Relaxed structures from a DFT study of these cases:
- an O vacancy near the interface of amorphous HfO2 on amorphous In2O3
- an O vacancy with added 2 H near the interface of amorphous HfO2 on amorphous In2O3

They can include metastable forms and reference structures, such as a clean host or a free molecule. Learned potentials proposed many of the starting structures, and made any amorphous part.

A periodic cell (H2Hf40In52O157, charge +4), relaxed in r2SCAN:
251
Lattice="11 0 0 0 11 0 0 0 26.2338" pbc="T T T"
O 10.863 9.559 0.064
O 5.845 9.569 0.231
Hf 5.316 5.577 0.255
O 10.976 4.608 0.374
O 9.544 7.291 0.412
Hf 7.754 8.259 0.402
O 1.055 0.878 0.535
In 9.812 0.323 0.579
O 7.726 0.886 0.622
O 3.72 6.671 0.574
In 1.66 5.835 0.912
O 2.729 3.8 0.951
O 2.829 9.739 1.228
In 5.713 0.44 1.337
In 0.773 2.952 1.36
O 3.747 1.366 1.535
In 4.397 8.419 1.596
O 9.897 2.055 1.82
O 8.652 9.514 1.775
O 6.453 7.547 1.882
In 7.933 2.958 1.994
O 5.457 4.789 2.05
In 10.653 8.515 2.057
O 1.425 7.46 2.298
In 2.142 0.253 2.509
O 6.074 2.145 2.528
In 4.141 3.176 2.665
O 0.974 4.9 2.868
O 8.156 4.79 3.049
O 5.537 10.241 3.15
O 0.194 10.346 3.175
O 1.367 2.069 3.257
In 7.354 9.168 3.377
In 6.408 6.019 3.468
O 4.181 7.551 3.531
In 10.07 5.411 3.584
O 9.816 7.503 3.729
In 10.258 1.448 3.846
O 8.224 2.03 3.994
In 2.293 6.584 3.968
O 3.432 4.587 4.192
In 6.307 1.024 4.461
O 2.688 10.62 4.481
O 4.325 2.075 4.569
O 7.004 7.618 4.639
O 10.377 3.485 4.657
In 1.506 3.701 4.658
In 4.179 9.111 4.938
O 7.811 10.488 4.91
In 0.824 9.783 5.204
In 8.272 3.62 5.435
O 6.341 5.052 5.395
O 2.162 8.158 5.5
O 1.231 5.656 5.636
In 8.881 7.559 5.649
O 10.615 0.57 5.69
O 9.188 5.528 5.699
In 4.732 3.784 5.795
In 3.182 0.986 6.053
O 6.663 2.438 6.114
O 5.088 10.755 6.115
O 1.765 2.663 6.459
O 10.299 8.934 6.476
In 8.898 10.618 6.622
O 4.543 7.951 6.692
In 10.703 4.981 7.047
In 5.97 6.394 7.056
In 2.574 6.798 7.176
O 7.542 7.936 7.209
O 4.133 5.232 7.329
O 4.186 2.389 7.398
O 9.593 3.131 7.401
O 1.854 10.924 7.376
In 0.262 1.591 7.516
In 5.973 1.348 7.704
In 5.727 9.357 7.834
O 7.366 10.779 8.086
O 1.494 5.088 8.214
O 10.05 0.067 8.349
O 10.063 6.551 8.348
In 2.862 3.597 8.467
O 7.193 5.166 8.543
In 0.13 9.112 8.505
O 1.678 7.71 8.924
O 4.703 10.983 8.897
In 8.153 7.12 9.057
O 5.841 7.675 9.072
O 1.474 2.127 9.329
In 8.564 3.425 9.293
In 2.638 0.282 9.389
O 6.569 2.42 9.421
In 0.53 5.99 9.839
O 9.415 8.782 9.79
O 10.295 4.282 10.005
In 5.824 4.519 10.001
In 8.687 10.764 10.016
O 1.05 10.189 10.118
O 3.914 3.844 10.263
O 9.254 1.735 10.617
In 5.651 0.906 10.671
O 6.744 10.085 10.865
In 0.349 2.821 11.078
O 7.632 7.155 11.133
In 5.678 8.103 11.084
O 3.725 8.974 11.244
O 3.675 0.708 11.265
O 7.524 4.143 11.257
In 1.691 8.721 11.365
O 1.484 4.841 11.497
O 5.273 5.998 11.496
H 3.826 9.927 11.481
O 0.281 7.22 11.588
In 9.357 8.035 11.876
In 3.469 5.086 12.043
O 9.033 10.034 12.303
In 8.336 2.558 12.404
O 6.605 1.317 12.481
O 1.204 1.744 12.746
In 7.33 5.655 12.684
O 10.229 3.542 12.835
In 3.266 1.865 12.9
In 0.013 5.466 13.077
In 7.053 10.371 13.078
O 4.381 3.571 13.227
O 5.756 8.717 13.2
O 1.196 9.59 13.17
O 9.155 6.468 13.255
O 3.284 6.5 13.707
In 10.427 10.551 13.764
O 9.397 1.389 13.935
O 7.357 3.52 14.168
O 1.482 4.102 14.252
O 5.976 5.919 14.296
O 3.87 0.606 14.428
Hf 0.285 2.516 14.528
Hf 4.816 7.565 14.589
In 2.325 10.16 14.789
Hf 5.467 3.98 14.919
O 0.498 6.417 14.895
O 9.461 9.153 15.038
O 7.179 0.082 15.109
O 0.713 0.447 15.233
Hf 2.305 5.594 15.389
Hf 8.099 2.049 15.503
O 9.76 3.361 15.602
O 4.076 9.401 15.791
O 3.628 3.963 15.884
O 6.439 8.084 15.869
O 1.478 8.534 15.938
O 5.986 2.28 16.045
Hf 5.116 0.382 16.052
Hf 10.55 7.757 16.086
O 9.174 5.988 16.253
O 3.743 6.893 16.267
H 6.147 8.842 16.441
O 9.353 0.807 16.574
O 1.083 2.455 16.554
O 6.097 4.994 16.71
Hf 8.427 10.062 16.669
Hf 7.393 6.656 17.004
O 3.826 1.068 17.348
Hf 9.482 4.342 17.308
O 1.784 5.156 17.313
O 6.333 10.218 17.325
Hf 0.388 0.634 17.43
O 8.779 8.13 17.365
Hf 2.902 8.403 17.363
O 10.488 9.772 17.402
O 8.057 2.899 17.46
Hf 2.656 3.262 17.542
O 1.943 10.258 17.908
O 0.22 7.24 18.021
Hf 6.429 3.781 18.204
O 7.911 5.256 18.502
O 4.516 3.232 18.562
O 6.573 7.536 18.632
O 10.76 4.351 18.783
O 4.177 9.274 18.78
O 1.731 1.69 18.925
O 8.328 10.182 18.889
O 10.258 1.488 19.001
O 2.795 7.13 19.148
Hf 10.1 8.662 19.119
Hf 3.245 0.269 19.174
Hf 1.138 5.915 19.29
Hf 6.314 9.534 19.285
O 2.284 4.078 19.548
O 5.24 0.204 19.785
O 8.909 7.378 20.04
Hf 0.382 2.909 20.077
O 6.012 4.622 20.131
Hf 8.954 0.606 20.339
Hf 7.084 6.528 20.371
O 7.265 1.965 20.528
Hf 4.114 3.643 20.51
O 10.541 10.144 20.451
O 0.399 7.663 20.609
Hf 3.572 8.266 20.597
O 5.497 7.94 20.796
O 2.462 10.042 20.76
O 3.625 1.708 20.916
O 0.372 5.079 21.123
O 7.133 10.267 21.106
O 8.538 5.189 21.247
O 9.709 2.495 21.255
Hf 5.762 0.872 21.614
Hf 7.489 3.613 21.784
O 1.243 2.641 21.929
O 3.313 4.878 21.856
Hf 9.873 6.631 21.881
Hf 0.822 9.341 21.969
O 7.76 7.584 22.131
O 5.451 2.92 22.208
O 9.142 0.252 22.336
O 2.596 7.905 22.279
O 6.358 5.21 22.733
O 9.975 8.612 22.743
O 4.31 10.947 22.697
O 0.82 0.325 22.837
Hf 2.643 1.208 22.753
Hf 1.329 4.567 22.94
Hf 8.014 9.619 22.906
Hf 10.285 1.781 23.119
O 0.439 6.442 23.347
O 6.802 0.351 23.526
O 8.211 2.931 23.473
Hf 4.474 4.556 23.533
O 6.142 8.848 23.672
O 3.06 2.898 23.768
Hf 6.769 6.889 23.774
O 10.838 3.614 23.924
O 8.992 6.284 23.988
O 1.125 9.046 24.036
O 4.762 6.489 24.237
O 2.608 5.301 24.331
Hf 2.649 7.352 24.251
Hf 5.037 10.306 24.553
O 2.929 0.512 24.772
Hf 10.435 7.878 24.814
O 8.464 8.929 24.836
O 9.445 1.142 24.882
Hf 7.459 1.789 25.049
O 3.547 9.002 25.013
In 9.45 4.63 25.232
O 5.032 3.939 25.4
O 5.438 1.187 25.504
O 1.236 7.321 25.731
In 3.557 2.318 25.827
O 6.942 6.533 25.766
Hf 1.824 10.101 25.754
O 7.905 3.539 26.131

A periodic cell (H2Hf40In52O157, charge +2), relaxed in r2SCAN:
251
Lattice="11 0 0 0 11 0 0 0 26.2338" pbc="T T T"
O 10.883 9.492 0.011
Hf 7.73 8.11 0.243
Hf 5.652 5.433 0.347
O 9.542 7.158 0.298
O 5.811 9.431 0.305
O 10.986 4.566 0.418
O 3.938 6.38 0.506
O 1.054 0.848 0.566
In 1.829 5.664 0.551
In 9.825 0.228 0.65
O 7.724 0.872 0.753
O 2.721 3.666 1.002
O 2.754 9.701 1.101
In 4.209 8.256 1.327
In 5.725 0.319 1.415
In 0.757 2.904 1.41
O 3.787 1.269 1.607
O 6.584 7.081 1.622
O 8.671 9.357 1.677
O 9.898 1.989 1.907
In 10.766 8.324 1.886
O 1.582 7.257 2.04
In 7.917 2.855 2.058
O 5.609 4.57 2.133
In 2.117 0.17 2.449
O 6.102 1.995 2.662
In 4.195 3.064 2.712
O 1.011 4.78 2.908
O 0.217 10.187 3.07
O 8.232 4.671 3.171
O 1.37 1.973 3.301
O 4.293 7.503 3.339
O 5.651 10.196 3.302
In 7.526 9.227 3.362
In 6.455 5.976 3.461
In 10.153 5.362 3.617
O 10.084 7.479 3.749
In 2.382 6.446 3.77
In 10.301 1.454 3.937
O 8.259 1.964 4.107
O 3.508 4.536 4.178
O 7.196 7.597 4.495
O 2.708 10.585 4.511
In 6.352 0.972 4.602
O 4.352 2.033 4.677
In 1.58 3.63 4.661
O 10.43 3.45 4.804
In 4.256 9.072 4.783
In 0.817 9.602 5.029
O 7.9 10.419 5.02
O 2.262 8.056 5.256
In 8.264 3.657 5.406
O 6.384 5.069 5.426
O 1.296 5.613 5.584
In 8.987 7.57 5.645
O 10.75 0.49 5.709
O 9.225 5.538 5.695
In 4.788 3.753 5.835
In 3.215 0.905 6.148
O 6.708 2.458 6.229
O 5.139 10.779 6.212
O 1.862 2.607 6.455
O 10.425 8.912 6.508
O 4.643 7.973 6.573
In 9.036 10.577 6.698
In 10.766 4.971 6.997
In 2.621 6.758 6.976
In 6.025 6.407 7.106
O 7.604 7.954 7.186
O 4.179 5.252 7.263
In 0.349 1.645 7.532
O 4.224 2.385 7.505
O 9.697 3.159 7.513
O 1.93 10.942 7.638
In 5.746 9.405 7.798
In 6.029 1.425 7.887
O 1.535 5.065 8.18
O 7.45 10.824 8.169
O 10.123 6.527 8.3
O 10.185 0.136 8.405
In 2.964 3.67 8.538
O 7.28 5.245 8.633
In 0.43 9.293 8.584
O 1.844 7.738 8.666
O 5.882 7.731 9.046
O 4.763 0.004 9.08
In 8.294 7.217 9.061
In 8.681 3.598 9.35
O 1.504 2.236 9.378
In 2.683 0.415 9.625
O 6.62 2.49 9.608
In 0.678 6.127 9.746
O 9.559 8.895 9.689
In 8.734 10.909 9.972
H 3.11 7.737 10.104
O 3.998 4.306 10.21
O 10.337 4.526 10.183
In 5.985 4.587 10.174
O 1.315 10.063 10.417
O 9.323 1.914 10.628
In 5.605 0.949 10.885
O 3.459 7.718 11.03
In 0.347 2.938 11.074
In 5.704 8.114 11.062
O 6.572 10.044 11.125
O 7.811 7.374 11.181
O 3.619 1.228 11.364
O 7.696 4.359 11.388
O 1.625 4.827 11.532
O 0.481 7.282 11.475
O 5.578 6.097 11.72
In 9.605 8.286 11.795
In 3.578 5.447 12.014
O 9.06 10.372 12.002
In 1.896 8.885 12.053
O 6.738 1.353 12.535
In 8.324 2.704 12.461
O 0.952 1.618 12.688
In 7.483 5.922 12.811
O 10.247 3.681 12.92
In 0.104 5.567 12.874
H 4.629 9.646 13.006
In 3.048 2.288 13.088
O 4.467 3.806 13.191
In 7.259 10.416 13.219
In 10.539 0.025 13.284
O 5.295 8.987 13.262
O 9.349 6.755 13.363
O 10.956 8.989 13.351
O 9.261 1.545 14.003
O 3.484 6.393 13.951
O 1.68 3.851 14.187
O 7.303 3.632 14.288
O 3.719 0.952 14.533
In 2.305 10.28 14.488
Hf 0.17 2.615 14.59
O 6.232 6.198 14.565
O 8.598 9.259 14.623
O 0.58 6.294 14.795
Hf 5.429 4.185 14.925
Hf 4.638 7.836 14.99
O 6.898 0.33 15.145
O 0.595 0.513 15.08
Hf 10.383 8.002 15.104
Hf 2.322 5.467 15.468
Hf 7.991 2.153 15.63
O 1.258 8.735 15.593
O 9.732 3.534 15.692
O 3.608 3.895 15.932
O 6.291 8.401 15.904
O 3.871 9.621 15.852
Hf 4.918 0.554 16.159
O 5.919 2.52 16.247
O 9.116 6.402 16.198
O 3.402 7.056 16.423
Hf 8.062 9.997 16.474
O 9.175 0.745 16.559
O 0.961 2.428 16.571
Hf 7.193 6.775 16.606
O 5.804 5.232 16.771
O 10.003 9.196 16.815
Hf 9.418 4.654 17.3
O 1.708 5.02 17.348
Hf 2.215 8.492 17.336
Hf 0.139 0.77 17.367
O 8.077 3.136 17.503
O 6.223 10.629 17.459
O 3.654 1.078 17.579
Hf 2.594 3.117 17.66
O 7.863 8.296 17.818
O 1.444 10.338 17.885
Hf 6.31 3.887 18.109
O 0.655 7.44 18.086
O 7.708 5.534 18.325
O 4.441 3.345 18.561
O 10.627 4.405 18.796
Hf 9.938 8.586 18.834
O 8.499 10.34 18.786
O 1.534 1.649 18.923
O 10.115 1.517 19.02
O 3.207 9.022 19.096
Hf 6.582 9.632 19.137
O 5.851 7.785 19.324
Hf 2.938 0.109 19.371
Hf 1.218 5.797 19.367
O 2.158 3.868 19.623
O 3.142 6.259 19.559
O 9.056 7.194 19.931
O 4.971 10.651 19.938
Hf 0.26 2.886 20.136
O 6.127 4.437 20.127
Hf 7.151 6.381 20.273
O 10.493 9.881 20.261
Hf 8.966 0.555 20.418
Hf 4.107 3.608 20.541
Hf 4.026 7.673 20.473
O 7.213 1.771 20.575
O 0.5 7.409 20.602
O 3.683 1.647 20.783
O 7.22 10.201 21.053
O 0.31 4.876 21.172
O 1.94 10.71 21.189
O 9.603 2.435 21.337
O 8.458 5.087 21.29
O 5.471 6.681 21.494
Hf 5.654 0.729 21.558
Hf 0.854 9.065 21.73
Hf 7.462 3.453 21.846
Hf 9.925 6.489 21.848
O 1.116 2.429 21.981
O 3.218 4.679 21.973
O 7.808 7.537 22.025
O 2.788 8.057 22.014
O 5.388 2.798 22.167
O 9.336 0.089 22.379
O 10.021 8.484 22.638
O 4.266 10.887 22.737
Hf 2.495 1.034 22.816
Hf 8.069 9.524 22.896
Hf 1.345 4.408 23.013
O 6.455 4.781 23.163
O 0.705 6.438 23.158
Hf 10.245 1.743 23.293
Hf 6.446 6.804 23.393
O 6.795 0.312 23.509
O 8.232 2.776 23.537
Hf 4.447 4.372 23.625
O 6.166 8.832 23.638
O 0.833 0.56 23.825
O 3.002 2.794 23.81
O 1.163 9.011 23.817
O 9.288 6.236 23.915
O 4.538 6.421 23.937
O 10.788 3.61 24.002
Hf 2.616 7.287 23.988
O 2.508 5.196 24.507
Hf 5.029 10.281 24.552
Hf 10.478 7.846 24.697
O 8.59 8.978 24.804
O 3.154 0.421 24.864
O 3.52 8.887 24.936
O 9.362 1.096 25.028
Hf 7.433 1.748 25.112
In 9.42 4.682 25.311
O 6.906 6.545 25.395
O 5.011 3.846 25.506
Hf 1.768 10.104 25.534
O 5.496 1.089 25.598
O 1.277 7.325 25.596
In 3.556 2.228 25.884
O 7.823 3.604 26.21

A periodic cell (H2Hf40In52O157, charge +2), relaxed in r2SCAN:
251
Lattice="11 0 0 0 11 0 0 0 26.2338" pbc="T T T"
O 10.882 9.473 0.006
Hf 7.715 8.118 0.239
Hf 5.514 5.498 0.302
O 9.524 7.159 0.313
O 5.826 9.463 0.256
O 10.952 4.552 0.392
O 3.827 6.461 0.529
O 1.048 0.83 0.554
In 9.824 0.211 0.661
In 1.754 5.683 0.655
O 7.717 0.849 0.75
O 2.691 3.673 0.984
O 2.779 9.691 1.115
In 5.706 0.343 1.388
In 0.732 2.888 1.379
In 4.29 8.295 1.415
O 3.763 1.279 1.584
O 6.436 7.195 1.621
O 8.647 9.35 1.676
O 9.876 1.988 1.893
In 10.71 8.344 1.911
In 7.898 2.868 2.029
O 5.547 4.625 2.08
O 1.51 7.292 2.095
In 2.102 0.167 2.448
O 6.072 2.027 2.633
In 4.167 3.086 2.679
O 0.96 4.791 2.865
O 8.171 4.703 3.128
O 0.168 10.218 3.052
O 5.589 10.183 3.236
O 1.336 1.978 3.278
In 7.473 9.233 3.349
In 6.363 6.011 3.447
O 4.267 7.495 3.414
In 10.102 5.386 3.589
In 2.345 6.473 3.794
O 10.026 7.499 3.765
In 10.262 1.478 3.931
O 8.218 1.999 4.081
O 3.469 4.542 4.145
O 7.149 7.607 4.483
O 2.642 10.595 4.504
In 6.295 0.98 4.579
O 4.31 2.035 4.646
In 1.548 3.635 4.621
O 10.395 3.475 4.804
In 4.205 9.087 4.844
In 0.744 9.612 5.017
O 7.839 10.463 4.971
In 8.166 3.696 5.346
O 2.209 8.088 5.265
O 6.32 5.079 5.407
O 1.266 5.62 5.546
O 9.168 5.536 5.646
O 10.69 0.512 5.704
In 8.913 7.564 5.672
In 4.732 3.751 5.817
In 3.166 0.918 6.13
O 6.655 2.456 6.211
O 5.056 10.733 6.169
O 1.812 2.621 6.427
O 10.323 8.945 6.479
O 4.568 7.959 6.65
In 8.957 10.618 6.67
In 10.732 4.939 6.911
In 2.577 6.779 6.971
In 5.959 6.384 7.149
O 4.111 5.244 7.229
O 7.506 7.948 7.188
In 0.299 1.661 7.53
O 4.171 2.387 7.495
O 9.697 3.176 7.558
O 1.856 10.967 7.617
In 5.991 1.452 7.903
In 5.683 9.4 7.86
O 7.381 10.828 8.108
O 1.474 5.094 8.157
O 9.925 6.418 8.238
O 10.09 0.166 8.408
In 2.92 3.707 8.532
O 1.638 7.787 8.526
In 0.374 9.409 8.542
O 7.221 5.225 8.635
O 4.707 0.003 9.048
In 8.182 7.252 9.091
O 5.892 7.748 9.151
O 1.475 2.241 9.364
In 8.745 3.719 9.378
In 2.662 0.42 9.588
In 0.538 6.274 9.592
O 6.555 2.444 9.658
O 9.579 8.863 9.694
In 8.627 10.855 9.998
O 3.98 4.395 10.157
In 5.989 4.51 10.208
O 10.436 4.601 10.275
O 1.305 10.068 10.408
O 9.308 1.912 10.608
In 5.578 0.908 10.905
O 6.684 10.09 10.929
In 0.279 2.884 11.055
O 7.894 7.369 11.224
In 5.69 8.11 11.198
O 3.586 1.227 11.324
O 7.79 4.316 11.326
O 0.586 7.149 11.487
O 3.582 7.642 11.606
O 5.723 6.002 11.734
O 1.854 4.414 11.822
In 9.701 8.242 11.79
In 3.667 5.559 11.983
In 1.965 8.86 11.983
O 9.066 10.322 12.055
In 8.299 2.647 12.44
O 6.719 1.288 12.572
O 0.931 1.633 12.704
In 2.907 2.611 12.725
In 7.625 5.886 12.786
O 10.229 3.67 12.934
In 0.241 5.48 12.908
O 4.57 3.759 13.065
O 5.741 8.828 13.244
In 7.226 10.329 13.198
In 10.571 0.015 13.274
O 9.482 6.71 13.411
O 10.98 8.966 13.367
O 9.265 1.541 14.006
O 7.296 3.686 14.229
O 3.954 6.021 14.22
In 2.401 10.51 14.292
O 1.552 3.965 14.361
O 3.564 1.453 14.599
Hf 0.137 2.614 14.618
O 6.519 6.281 14.585
O 0.84 6.512 14.707
Hf 5.401 4.33 14.796
Hf 4.82 7.926 14.79
O 8.559 9.109 14.751
O 0.603 0.515 15.093
H 3.354 2.271 15.13
Hf 10.301 7.98 15.098
H 1.717 8.123 15.085
O 6.967 0.337 15.155
O 4.102 9.89 15.409
Hf 2.417 5.477 15.54
Hf 7.98 2.216 15.591
O 1.312 8.842 15.599
O 9.71 3.573 15.697
O 3.604 3.781 15.914
Hf 5.016 0.582 16.149
O 5.933 2.578 16.191
O 9.232 6.429 16.246
O 6.087 8.345 16.165
O 3.284 7.311 16.273
Hf 8.128 10.082 16.511
O 9.204 0.811 16.558
O 0.94 2.414 16.611
Hf 7.21 6.783 16.556
O 5.735 5.304 16.724
O 10.107 9.305 16.833
Hf 9.417 4.658 17.33
Hf 0.158 0.712 17.35
O 1.806 5.035 17.402
O 8.052 3.156 17.499
Hf 2.187 8.422 17.529
O 6.255 10.691 17.468
O 3.688 1.038 17.555
Hf 2.586 3.086 17.688
O 7.926 8.325 17.789
O 1.519 10.304 17.881
Hf 6.261 3.92 18.016
O 0.603 7.398 18.136
O 7.683 5.554 18.272
O 4.439 3.312 18.561
O 10.661 4.371 18.791
Hf 9.894 8.577 18.816
O 8.502 10.358 18.776
O 1.573 1.617 18.933
O 10.16 1.465 19.028
O 3.263 9.003 19.146
Hf 6.589 9.626 19.127
Hf 2.981 0.103 19.376
Hf 1.219 5.756 19.431
O 5.889 7.783 19.384
O 3.128 6.319 19.515
O 2.178 3.847 19.653
O 9.085 7.137 19.914
O 5.004 10.661 19.921
Hf 0.282 2.843 20.142
O 6.147 4.409 20.084
Hf 7.166 6.341 20.264
O 10.487 9.825 20.262
Hf 8.984 0.536 20.422
Hf 4.146 3.571 20.548
Hf 4.064 7.629 20.541
O 7.237 1.73 20.593
O 0.546 7.356 20.673
O 3.693 1.619 20.795
O 7.236 10.16 21.036
O 0.315 4.836 21.186
O 1.955 10.666 21.182
O 9.62 2.407 21.332
O 8.471 5.056 21.288
O 5.49 6.6 21.527
Hf 5.678 0.698 21.571
Hf 7.486 3.416 21.838
Hf 0.864 9.035 21.756
Hf 9.926 6.465 21.864
O 1.128 2.389 21.981
O 3.245 4.666 21.954
O 7.824 7.511 22.003
O 2.811 7.999 22.062
O 5.411 2.771 22.156
O 9.346 0.055 22.375
O 10.026 8.458 22.654
O 4.273 10.846 22.722
Hf 2.509 0.995 22.813
Hf 8.07 9.492 22.886
Hf 1.356 4.375 23.024
O 6.485 4.73 23.18
O 0.656 6.378 23.217
Hf 10.259 1.699 23.294
Hf 6.529 6.745 23.422
O 6.801 0.266 23.485
O 8.252 2.727 23.521
Hf 4.464 4.353 23.619
O 6.171 8.779 23.624
O 0.843 0.507 23.808
O 3.011 2.77 23.793
O 1.169 8.958 23.838
O 9.207 6.221 23.909
O 10.796 3.57 23.997
O 4.611 6.379 24.032
Hf 2.638 7.248 24.046
O 2.54 5.17 24.477
Hf 5.038 10.244 24.547
Hf 10.475 7.815 24.716
O 8.576 8.952 24.801
O 3.158 0.395 24.857
O 3.528 8.87 24.935
O 9.373 1.045 25.021
Hf 7.447 1.713 25.108
In 9.399 4.642 25.274
O 6.922 6.507 25.444
O 4.982 3.848 25.516
Hf 1.781 10.074 25.549
O 5.495 1.091 25.559
O 1.267 7.289 25.617
In 3.54 2.22 25.869
O 7.852 3.528 26.172

A periodic cell (H2Hf40In52O157, charge +2), relaxed in r2SCAN:
251
Lattice="11 0 0 0 11 0 0 0 26.2338" pbc="T T T"
Hf 7.715 8.108 0.225
Hf 5.58 5.464 0.312
O 9.521 7.158 0.3
O 5.808 9.456 0.27
O 10.949 4.554 0.383
O 3.875 6.414 0.501
O 1.022 0.838 0.565
In 1.784 5.657 0.559
In 9.807 0.217 0.674
O 7.696 0.87 0.757
O 2.68 3.666 0.987
O 2.751 9.69 1.109
In 4.247 8.275 1.345
In 5.685 0.343 1.394
In 0.71 2.897 1.394
O 3.744 1.279 1.591
O 6.473 7.146 1.588
O 8.645 9.368 1.645
O 9.851 1.999 1.92
In 10.732 8.327 1.875
In 7.871 2.882 2.042
O 1.528 7.243 2.033
O 5.566 4.599 2.096
In 2.078 0.168 2.446
O 6.06 2.014 2.649
In 4.163 3.082 2.681
O 0.933 4.757 2.872
O 0.175 10.179 3.035
O 8.151 4.716 3.159
O 5.577 10.203 3.248
O 1.303 1.97 3.292
In 7.472 9.286 3.311
In 6.294 6.054 3.445
O 4.284 7.486 3.362
In 10.092 5.386 3.581
In 2.348 6.458 3.744
O 10.018 7.491 3.716
In 10.233 1.516 3.966
O 8.195 2.036 4.106
O 3.466 4.555 4.128
O 7.112 7.66 4.437
O 2.639 10.607 4.502
In 6.287 0.996 4.605
In 1.554 3.631 4.614
O 4.297 2.058 4.653
In 4.21 9.095 4.797
O 10.381 3.505 4.867
In 0.744 9.614 5.007
O 7.861 10.484 4.951
O 2.217 8.085 5.196
In 8.108 3.769 5.318
O 6.291 5.126 5.404
O 1.271 5.632 5.518
In 8.876 7.607 5.583
O 10.688 0.513 5.707
O 9.162 5.585 5.67
In 4.72 3.768 5.826
In 3.165 0.928 6.131
O 5.055 10.749 6.14
O 6.636 2.502 6.229
O 1.808 2.628 6.417
O 10.314 8.925 6.457
O 4.559 7.981 6.617
In 8.959 10.611 6.671
In 10.752 4.915 6.853
In 2.579 6.788 6.91
O 7.524 7.97 7.15
O 4.09 5.263 7.216
In 5.936 6.411 7.175
In 0.303 1.684 7.546
O 4.161 2.402 7.503
O 1.859 10.986 7.616
O 9.775 3.216 7.666
In 5.665 9.451 7.822
In 6.003 1.517 7.952
O 1.459 5.088 8.138
O 7.381 10.87 8.094
O 10.095 0.179 8.401
O 1.559 7.776 8.416
O 9.792 6.095 8.46
In 0.399 9.459 8.539
In 2.929 3.731 8.555
O 7.154 5.257 8.643
O 4.705 0.009 9.043
In 8.154 7.323 9.066
O 5.891 7.796 9.097
O 1.489 2.252 9.375
In 8.942 4.094 9.402
In 2.684 0.444 9.592
In 0.592 6.291 9.582
O 9.597 8.857 9.634
O 6.439 2.42 9.757
In 8.637 10.928 9.982
O 3.983 4.481 10.142
In 6.002 4.472 10.234
O 1.353 10.061 10.382
O 9.328 1.988 10.586
O 10.607 4.682 10.566
O 6.704 10.103 10.922
In 5.554 0.884 10.954
In 0.303 2.785 11.096
In 5.698 8.12 11.148
O 7.882 7.415 11.193
O 7.85 4.371 11.315
O 3.571 1.244 11.353
O 0.632 7.201 11.446
O 3.611 7.652 11.51
O 5.731 6.008 11.74
In 9.727 8.259 11.742
O 1.912 4.381 11.904
In 3.668 5.582 11.997
In 2.018 8.876 11.977
O 9.124 10.331 11.986
In 8.321 2.661 12.423
O 6.756 1.287 12.581
O 0.921 1.554 12.742
In 0.162 5.451 12.743
In 2.913 2.588 12.808
In 7.61 5.941 12.776
O 10.244 3.61 13.003
O 4.563 3.806 13.128
O 5.792 8.826 13.206
In 7.299 10.339 13.184
O 9.477 6.739 13.335
O 0.054 8.936 13.333
In 10.523 10.95 13.363
O 9.237 1.498 14.015
O 3.836 6.17 14.245
O 7.297 3.652 14.251
O 1.653 3.788 14.39
In 2.345 10.321 14.382
O 3.581 1.37 14.63
Hf 0.139 2.553 14.627
O 6.474 6.242 14.591
O 0.723 6.304 14.668
Hf 4.911 7.964 14.73
O 8.715 9.25 14.65
Hf 5.426 4.296 14.842
O 0.595 0.452 15.149
Hf 10.474 7.952 15.062
O 6.939 0.309 15.16
H 3.343 2.167 15.166
Hf 2.347 5.386 15.458
O 4.116 9.792 15.479
Hf 7.974 2.173 15.6
O 1.412 8.681 15.597
O 9.718 3.513 15.715
O 3.637 3.791 15.947
O 6.319 8.42 15.991
Hf 5.015 0.543 16.16
O 5.931 2.558 16.216
O 9.208 6.391 16.21
Hf 8.131 10.005 16.468
O 9.18 0.766 16.574
O 0.937 2.394 16.635
Hf 7.252 6.765 16.572
O 3.525 7.161 16.603
O 5.737 5.32 16.776
O 10.104 9.228 16.826
Hf 9.429 4.633 17.316
H 4.041 6.687 17.274
Hf 0.119 0.722 17.376
O 1.793 5.026 17.364
Hf 2.058 8.468 17.443
O 8.055 3.139 17.507
O 6.252 10.66 17.483
O 3.669 1.005 17.562
Hf 2.588 3.079 17.692
O 7.931 8.297 17.812
Hf 6.276 3.902 18.043
O 1.424 10.301 17.969
O 0.57 7.362 18.117
O 7.709 5.532 18.29
O 4.447 3.288 18.569
O 10.669 4.373 18.789
Hf 9.891 8.577 18.831
O 8.514 10.338 18.785
O 10.132 1.49 19.039
O 1.566 1.621 18.958
O 3.235 9.004 19.084
Hf 6.598 9.614 19.13
O 5.872 7.762 19.308
Hf 2.968 0.088 19.38
Hf 1.225 5.757 19.413
O 3.15 6.291 19.507
O 2.179 3.852 19.644
O 9.068 7.151 19.933
O 4.989 10.604 19.957
Hf 0.275 2.849 20.147
O 6.137 4.411 20.096
Hf 7.157 6.346 20.261
O 10.475 9.841 20.283
Hf 8.976 0.534 20.432
Hf 4.139 3.568 20.55
Hf 4.043 7.671 20.482
O 7.224 1.735 20.596
O 0.531 7.367 20.636
O 3.706 1.611 20.79
O 7.238 10.167 21.043
O 0.314 4.842 21.18
O 1.948 10.675 21.193
O 9.612 2.41 21.348
O 8.464 5.058 21.284
O 5.477 6.654 21.487
Hf 5.669 0.695 21.573
Hf 0.855 9.04 21.738
Hf 7.476 3.423 21.843
Hf 9.924 6.465 21.854
O 1.128 2.397 21.983
O 3.233 4.661 21.959
O 7.812 7.512 22.012
O 2.802 8.021 22.023
O 5.401 2.774 22.169
O 9.335 0.065 22.393
O 10.02 8.457 22.644
O 4.263 10.86 22.736
Hf 2.496 1 22.818
Hf 8.068 9.496 22.888
Hf 1.352 4.379 23.017
O 6.461 4.756 23.154
O 0.69 6.402 23.176
Hf 10.247 1.711 23.307
Hf 6.467 6.777 23.391
O 6.793 0.287 23.498
O 8.239 2.763 23.543
Hf 4.454 4.352 23.617
O 6.162 8.805 23.627
O 0.832 0.528 23.826
O 3 2.775 23.798
O 1.165 8.983 23.816
O 9.259 6.218 23.907
O 10.793 3.582 23.994
O 4.56 6.394 23.963
Hf 2.621 7.263 24.001
O 2.516 5.176 24.496
Hf 5.025 10.258 24.553
Hf 10.471 7.825 24.699
O 8.578 8.959 24.795
O 3.144 0.401 24.865
O 3.517 8.87 24.934
O 9.357 1.074 25.039
Hf 7.427 1.728 25.114
In 9.389 4.643 25.272
O 6.913 6.518 25.397
O 4.984 3.843 25.507
Hf 1.761 10.079 25.539
O 5.479 1.095 25.572
O 1.267 7.311 25.593
In 3.525 2.224 25.872
O 7.811 3.572 26.191
O 10.87 9.481 26.228
